Relaxed structures: Ti2PtAl3

In Ti2PtAl3, every Pt atom was replaced by Cu or Ag. Each began in the structure of Ti2PtAl3, and the atoms and the lattice relaxed within its symmetry.

Ti2PtAl3 (Cmmm), relaxed in LDA (GPAW):
{"group": "Cmmm", "cell": {"a": 3.743, "b": 11.915, "c": 3.979}, "sites": [["Al", "2a", 0, 0, 0], ["Al", "4j", 0, 0.162, 0.5], ["Pt", "2c", 0, 0.5, 0.5], ["Ti", "4i", 0, 0.3334, 0]]}

Ti2PtAl3 (Cmmm), relaxed in vdW-DF3-opt1 (Quantum ESPRESSO):
{"group": "Cmmm", "cell": {"a": 3.781, "b": 12.035, "c": 4.013}, "sites": [["Al", "2a", 0, 0, 0], ["Al", "4j", 0, 0.1624, 0.5], ["Pt", "2c", 0, 0.5, 0.5], ["Ti", "4i", 0, 0.3337, 0]]}

Ti2PtAl3 (Cmmm), relaxed in HSE06 (our DFT code):
{"group": "Cmmm", "cell": {"a": 3.792, "b": 12.048, "c": 4.02}, "sites": [["Al", "2a", 0, 0, 0], ["Al", "4j", 0, 0.162, 0.5], ["Pt", "2c", 0, 0.5, 0.5], ["Ti", "4i", 0, 0.3335, 0]]}

Ti2PtAl3 (Cmmm), relaxed in HISS (our DFT code):
{"group": "Cmmm", "cell": {"a": 3.779, "b": 12.005, "c": 4.014}, "sites": [["Al", "2a", 0, 0, 0], ["Al", "4j", 0, 0.162, 0.5], ["Pt", "2c", 0, 0.5, 0.5], ["Ti", "4i", 0, 0.3334, 0]]}

Ti2CuAl3 (Cmmm), relaxed in PBEsol (our DFT code):
{"group": "Cmmm", "cell": {"a": 3.754, "b": 11.956, "c": 3.965}, "sites": [["Al", "2a", 0, 0, 0], ["Al", "4j", 0, 0.1645, 0.5], ["Cu", "2c", 0, 0.5, 0.5], ["Ti", "4i", 0, 0.3371, 0]]}

Ti2CuAl3 (Cmmm), relaxed in vdW-DF3-opt1 (Quantum ESPRESSO):
{"group": "Cmmm", "cell": {"a": 3.755, "b": 11.956, "c": 3.968}, "sites": [["Al", "2a", 0, 0, 0], ["Al", "4j", 0, 0.1648, 0.5], ["Cu", "2c", 0, 0.5, 0.5], ["Ti", "4i", 0, 0.3372, 0]]}

Ti2CuAl3 (Cmmm), relaxed in r2SCAN+SOC (our DFT code):
{"group": "Cmmm", "cell": {"a": 3.781, "b": 11.983, "c": 3.979}, "sites": [["Al", "2a", 0, 0, 0], ["Al", "4j", 0, 0.1648, 0.5], ["Cu", "2c", 0, 0.5, 0.5], ["Ti", "4i", 0, 0.3374, 0]]}

Ti2CuAl3 (Cmmm), relaxed in HSE06 (our DFT code):
{"group": "Cmmm", "cell": {"a": 3.762, "b": 12.03, "c": 4.007}, "sites": [["Al", "2a", 0, 0, 0], ["Al", "4j", 0, 0.1664, 0.5], ["Cu", "2c", 0, 0.5, 0.5], ["Ti", "4i", 0, 0.3361, 0]]}

Ti2CuAl3 (Cmmm), relaxed in HISS (our DFT code):
{"group": "Cmmm", "cell": {"a": 3.747, "b": 11.972, "c": 4.011}, "sites": [["Al", "2a", 0, 0, 0], ["Al", "4j", 0, 0.1665, 0.5], ["Cu", "2c", 0, 0.5, 0.5], ["Ti", "4i", 0, 0.3359, 0]]}

Ti2AgAl3 (Cmmm), relaxed in PBEsol (our DFT code):
{"group": "Cmmm", "cell": {"a": 3.753, "b": 12.325, "c": 4.094}, "sites": [["Ag", "2c", 0, 0.5, 0.5], ["Al", "2a", 0, 0, 0], ["Al", "4j", 0, 0.17, 0.5], ["Ti", "4i", 0, 0.3331, 0]]}

Ti2AgAl3 (Cmmm), relaxed in LDA (GPAW):
{"group": "Cmmm", "cell": {"a": 3.719, "b": 12.197, "c": 4.057}, "sites": [["Ag", "2c", 0, 0.5, 0.5], ["Al", "2a", 0, 0, 0], ["Al", "4j", 0, 0.1695, 0.5], ["Ti", "4i", 0, 0.3332, 0]]}

Ti2AgAl3 (Cmmm), relaxed in vdW-DF3-opt1 (Quantum ESPRESSO):
{"group": "Cmmm", "cell": {"a": 3.758, "b": 12.341, "c": 4.103}, "sites": [["Ag", "2c", 0, 0.5, 0.5], ["Al", "2a", 0, 0, 0], ["Al", "4j", 0, 0.1705, 0.5], ["Ti", "4i", 0, 0.3331, 0]]}

Ti2AgAl3 (Cmmm), relaxed in r2SCAN+SOC (our DFT code):
{"group": "Cmmm", "cell": {"a": 3.786, "b": 12.359, "c": 4.108}, "sites": [["Ag", "2c", 0, 0.5, 0.5], ["Al", "2a", 0, 0, 0], ["Al", "4j", 0, 0.1705, 0.5], ["Ti", "4i", 0, 0.3335, 0]]}

Ti2AgAl3 (Cmmm), relaxed in HSE06 (our DFT code):
{"group": "Cmmm", "cell": {"a": 3.769, "b": 12.372, "c": 4.131}, "sites": [["Ag", "2c", 0, 0.5, 0.5], ["Al", "2a", 0, 0, 0], ["Al", "4j", 0, 0.1714, 0.5], ["Ti", "4i", 0, 0.3325, 0]]}

Ti2AgAl3 (Cmmm), relaxed in HISS (our DFT code):
{"group": "Cmmm", "cell": {"a": 3.757, "b": 12.313, "c": 4.134}, "sites": [["Ag", "2c", 0, 0.5, 0.5], ["Al", "2a", 0, 0, 0], ["Al", "4j", 0, 0.1716, 0.5], ["Ti", "4i", 0, 0.3325, 0]]}

Ti2CuAl3 (Cmmm), held on the lattice of Ti2PtAl3, relaxed in r2SCAN (our DFT code):
{"group": "Cmmm", "cell": {"a": 3.806, "b": 12.053, "c": 4.014}, "sites": [["Al", "2a", 0, 0, 0], ["Al", "4j", 0, 0.1649, 0.5], ["Cu", "2c", 0, 0.5, 0.5], ["Ti", "4i", 0, 0.3375, 0]]}

Ti2CuAl3 (Cmmm), held on the lattice of Ti2PtAl3, relaxed in PBEsol (our DFT code):
{"group": "Cmmm", "cell": {"a": 3.779, "b": 12.017, "c": 4.004}, "sites": [["Al", "2a", 0, 0, 0], ["Al", "4j", 0, 0.1647, 0.5], ["Cu", "2c", 0, 0.5, 0.5], ["Ti", "4i", 0, 0.3372, 0]]}

Ti2CuAl3 (Cmmm), held on the lattice of Ti2PtAl3, relaxed in vdW-DF3-opt1 (Quantum ESPRESSO):
{"group": "Cmmm", "cell": {"a": 3.78, "b": 12.035, "c": 4.013}, "sites": [["Al", "2a", 0, 0, 0], ["Al", "4j", 0, 0.165, 0.5], ["Cu", "2c", 0, 0.5, 0.5], ["Ti", "4i", 0, 0.3372, 0]]}

Ti2CuAl3 (Cmmm), held on the lattice of Ti2PtAl3, relaxed in r2SCAN+SOC (our DFT code):
{"group": "Cmmm", "cell": {"a": 3.812, "b": 12.039, "c": 4.007}, "sites": [["Al", "2a", 0, 0, 0], ["Al", "4j", 0, 0.165, 0.5], ["Cu", "2c", 0, 0.5, 0.5], ["Ti", "4i", 0, 0.3375, 0]]}

Ti2CuAl3 (Cmmm), held on the lattice of Ti2PtAl3, relaxed in HSE06 (our DFT code):
{"group": "Cmmm", "cell": {"a": 3.792, "b": 12.047, "c": 4.02}, "sites": [["Al", "2a", 0, 0, 0], ["Al", "4j", 0, 0.1666, 0.5], ["Cu", "2c", 0, 0.5, 0.5], ["Ti", "4i", 0, 0.3362, 0]]}

Ti2CuAl3 (Cmmm), held on the lattice of Ti2PtAl3, relaxed in HISS (our DFT code):
{"group": "Cmmm", "cell": {"a": 3.779, "b": 12.004, "c": 4.015}, "sites": [["Al", "2a", 0, 0, 0], ["Al", "4j", 0, 0.1667, 0.5], ["Cu", "2c", 0, 0.5, 0.5], ["Ti", "4i", 0, 0.336, 0]]}
